Relaxed structures from a DFT study of As on Si's site next to interstitial F in Si (Fd-3m)

They can include metastable forms, forms that only their symmetry keeps from distorting, and reference structures, such as a clean host or a free molecule. Many lattices were held, and may come from another functional. Learned potentials proposed many of the starting structures, and made any amorphous part.

A supercell with the defect (1 As, 1 F and 215 Si atoms, charge +1, net moment 1 μB), relaxed in HSE06:
217
Lattice="16.3327 0 0 0 0 16.3327 0 -16.3327 0" pbc="T T T"
Si 14.548 -2.297 0.409
Si 0.691 -15.667 0.682
Si 6.118 -15.651 0.678
As 11.455 -15.545 0.656
Si 3.4 -12.932 0.682
Si 8.801 -12.886 0.664
Si 14.288 -12.921 0.695
Si 0.68 -10.213 0.681
Si 6.114 -10.198 0.676
Si 11.568 -10.203 0.679
Si 3.412 -7.496 0.674
Si 8.849 -7.483 0.683
Si 14.296 -7.495 0.676
Si 0.718 -4.801 0.659
Si 6.128 -4.764 0.68
Si 11.583 -4.773 0.683
Si 3.411 -2.047 0.676
Si 8.834 -2.041 0.692
F 13.48 -1.216 1.244
Si 4.763 -14.29 2.043
Si 15.655 -14.294 2.035
Si 2.042 -11.568 2.042
Si 12.923 -11.558 2.045
Si 7.461 -11.545 2.049
Si 15.655 -8.852 2.041
Si 4.763 -8.846 2.044
Si 10.207 -8.847 2.043
Si 2.06 -6.145 2.042
Si 7.486 -6.123 2.043
Si 12.936 -6.138 2.041
Si 4.767 -3.406 2.041
Si 10.211 -3.402 2.035
Si 2.055 -0.686 2.04
Si 7.472 -0.675 2.044
Si 10.112 -14.199 2.095
Si 15.712 -3.462 2.058
Si 12.534 -0.276 2.517
Si 3.406 -15.653 3.406
Si 8.83 -15.664 3.42
Si 0.681 -12.933 3.402
Si 6.118 -12.926 3.405
Si 11.581 -12.919 3.419
Si 3.402 -10.207 3.403
Si 8.843 -10.204 3.405
Si 14.293 -10.208 3.405
Si 0.68 -7.488 3.401
Si 6.125 -7.486 3.403
Si 11.569 -7.489 3.406
Si 3.404 -4.766 3.401
Si 8.85 -4.761 3.402
Si 14.284 -4.772 3.401
Si 0.691 -2.036 3.4
Si 6.123 -2.044 3.405
Si 14.339 -15.558 3.517
Si 11.475 -2.079 3.513
Si 2.041 -14.294 4.765
Si 7.476 -14.283 4.769
Si 12.925 -14.241 4.831
Si 4.759 -11.567 4.767
Si 10.201 -11.563 4.768
Si 15.65 -11.57 4.767
Si 2.042 -8.847 4.763
Si 7.485 -8.844 4.766
Si 12.931 -8.849 4.767
Si 4.764 -6.126 4.763
Si 10.211 -6.122 4.764
Si 15.653 -6.125 4.764
Si 2.042 -3.405 4.764
Si 7.485 -3.401 4.767
Si 12.94 -3.408 4.781
Si 4.765 -0.682 4.766
Si 10.155 -0.672 4.831
Si 15.665 -0.692 4.784
Si 0.688 -15.654 6.135
Si 6.119 -15.65 6.13
Si 11.566 -15.649 6.142
Si 3.4 -12.929 6.125
Si 8.845 -12.929 6.127
Si 0.683 -10.209 6.122
Si 6.124 -10.208 6.124
Si 11.567 -10.205 6.129
Si 3.405 -7.488 6.122
Si 8.846 -7.483 6.125
Si 14.29 -7.485 6.126
Si 0.68 -4.764 6.124
Si 6.126 -4.767 6.122
Si 11.571 -4.767 6.132
Si 3.402 -2.041 6.126
Si 14.292 -2.041 6.139
Si 14.297 -12.894 6.172
Si 8.809 -2.047 6.171
Si 4.759 -14.288 7.487
Si 10.203 -14.286 7.494
Si 15.657 -14.291 7.494
Si 2.041 -11.57 7.486
Si 7.483 -11.567 7.485
Si 12.923 -11.549 7.511
Si 15.651 -8.851 7.481
Si 4.765 -8.848 7.484
Si 10.205 -8.843 7.487
Si 2.044 -6.128 7.48
Si 7.487 -6.124 7.486
Si 12.929 -6.128 7.49
Si 4.768 -3.402 7.481
Si 10.207 -3.406 7.493
Si 15.656 -3.407 7.49
Si 2.047 -0.68 7.492
Si 7.465 -0.673 7.511
Si 12.929 -0.679 7.496
Si 14.294 -15.653 8.848
Si 0.685 -12.932 8.849
Si 6.123 -12.929 8.845
Si 3.405 -10.21 8.844
Si 8.846 -10.206 8.845
Si 0.684 -7.494 8.837
Si 6.127 -7.488 8.844
Si 11.568 -7.486 8.849
Si 3.41 -4.768 8.837
Si 8.849 -4.768 8.848
Si 14.293 -4.768 8.845
Si 0.685 -2.044 8.845
Si 11.569 -2.044 8.848
Si 3.403 -15.651 8.851
Si 8.844 -15.648 8.854
Si 11.565 -12.927 8.854
Si 14.293 -10.202 8.856
Si 6.119 -2.044 8.855
Si 2.042 -14.29 10.209
Si 7.481 -14.288 10.209
Si 12.933 -14.29 10.205
Si 4.763 -11.57 10.207
Si 10.205 -11.565 10.209
Si 15.655 -11.572 10.207
Si 2.043 -8.852 10.205
Si 7.487 -8.846 10.207
Si 12.928 -8.85 10.204
Si 4.768 -6.127 10.205
Si 10.207 -6.126 10.207
Si 15.656 -6.135 10.196
Si 2.052 -3.407 10.196
Si 7.489 -3.405 10.207
Si 12.93 -3.408 10.202
Si 4.767 -0.678 10.203
Si 10.207 -0.683 10.205
Si 15.657 -0.681 10.202
Si 0.695 -4.779 11.548
Si 3.422 -2.049 11.55
Si 0.681 -15.654 11.566
Si 6.12 -15.651 11.565
Si 11.567 -15.65 11.56
Si 3.402 -12.933 11.567
Si 8.84 -12.923 11.566
Si 14.291 -12.931 11.568
Si 0.683 -10.214 11.566
Si 6.125 -10.209 11.565
Si 11.568 -10.205 11.566
Si 3.409 -7.492 11.564
Si 8.85 -7.486 11.567
Si 14.299 -7.505 11.551
Si 6.131 -4.767 11.566
Si 11.57 -4.766 11.565
Si 8.848 -2.042 11.568
Si 14.299 -2.05 11.555
Si 4.762 -14.291 12.927
Si 10.206 -14.289 12.92
Si 15.652 -14.29 12.932
Si 2.042 -11.573 12.928
Si 7.483 -11.566 12.932
Si 12.933 -11.563 12.922
Si 4.767 -8.851 12.93
Si 15.656 -8.856 12.925
Si 10.208 -8.846 12.928
Si 12.928 -6.158 12.896
Si 2.049 -6.132 12.926
Si 7.49 -6.126 12.927
Si 4.772 -3.407 12.924
Si 10.206 -3.404 12.931
Si 15.667 -3.418 12.899
Si 2.077 -0.679 12.894
Si 7.477 -0.685 12.919
Si 12.934 -0.684 12.908
Si 14.323 -4.828 14.225
Si 0.748 -2.074 14.223
Si 3.406 -15.655 14.288
Si 14.294 -15.68 14.281
Si 8.827 -15.637 14.27
Si 0.68 -12.933 14.292
Si 6.121 -12.93 14.286
Si 11.555 -12.914 14.274
Si 3.404 -10.214 14.288
Si 8.847 -10.205 14.288
Si 14.291 -10.211 14.289
Si 0.692 -7.503 14.282
Si 6.131 -7.488 14.288
Si 11.572 -7.489 14.289
Si 3.419 -4.776 14.282
Si 8.849 -4.764 14.292
Si 6.126 -2.042 14.287
Si 11.596 -2.046 14.278
Si 12.958 -14.245 15.604
Si 15.65 -11.572 15.648
Si 12.932 -8.851 15.648
Si 15.664 -6.149 15.642
Si 12.94 -3.5 15.564
Si 2.065 -3.416 15.642
Si 7.486 -3.402 15.646
Si 4.767 -0.683 15.647
Si 10.155 -0.712 15.598
Si 15.753 -0.691 15.561
Si 2.042 -14.294 15.65
Si 7.473 -14.289 15.651
Si 4.762 -11.572 15.652
Si 10.205 -11.559 15.652
Si 2.046 -8.857 15.651
Si 7.489 -8.845 15.653
Si 4.773 -6.13 15.65
Si 10.21 -6.125 15.65
